Relaxed crystal structures

CuCdVO4 (Cmcm), relaxed in r2SCAN+U:
{"group": "Cmcm", "cell": {"a": 5.974, "b": 8.998, "c": 6.533}, "sites": [["Cu", "4c", 0, 0.3164, 0.25], ["Cd", "4a", 0, 0, 0], ["V", "4c", 0, 0.6371, 0.25], ["O", "8f", 0, 0.2557, 0.5352], ["O", "8g", 0.2349, 0.5212, 0.25]]}

CuPO3F (P-1), relaxed in r2SCAN+U:
{"group": "P-1", "cell": {"a": 6.155, "b": 9.324, "c": 9.972, "alpha": 62.15, "beta": 74.06, "gamma": 73.79}, "sites": [["Cu", "2i", 0.0052, 0.3906, 0.1855], ["Cu", "2i", 0.2193, 0.9102, 0.7208], ["Cu", "2i", 0.4328, 0.8476, 0.9904], ["P", "2i", 0.0774, 0.2144, 0.9487], ["P", "2i", 0.2735, 0.0264, 0.3577], ["P", "2i", 0.4503, 0.4599, 0.2348], ["O", "2i", 0.0751, 0.1425, 0.2716], ["O", "2i", 0.0717, 0.3787, 0.9426], ["O", "2i", 0.1336, 0.8627, 0.9454], ["O", "2i", 0.2605, 0.0373, 0.5042], ["O", "2i", 0.2986, 0.0951, 0.9923], ["O", "2i", 0.3075, 0.6438, 0.7613], ["O", "2i", 0.3147, 0.3997, 0.1716], ["O", "2i", 0.4383, 0.6427, 0.169], ["O", "2i", 0.4955, 0.9507, 0.7499], ["F", "2i", 0.0628, 0.2368, 0.7874], ["F", "2i", 0.2409, 0.8527, 0.3928], ["F", "2i", 0.3415, 0.4103, 0.4081]]}

CuPO3F (P21/c), relaxed in r2SCAN+U:
{"group": "P2_1/c", "cell": {"a": 5.502, "b": 7.45, "c": 9.507, "beta": 124.32}, "sites": [["Cu", "4e", 0.098, 0.1967, 0.0371], ["P", "4e", 0.1, 0.9854, 0.7453], ["O", "4e", -0.0022, 0.0073, 0.867], ["O", "4e", 0.2262, 0.1573, 0.731], ["O", "4e", 0.8772, 0.8921, 0.5833], ["F", "4e", 0.3708, 0.8538, 0.8489]]}
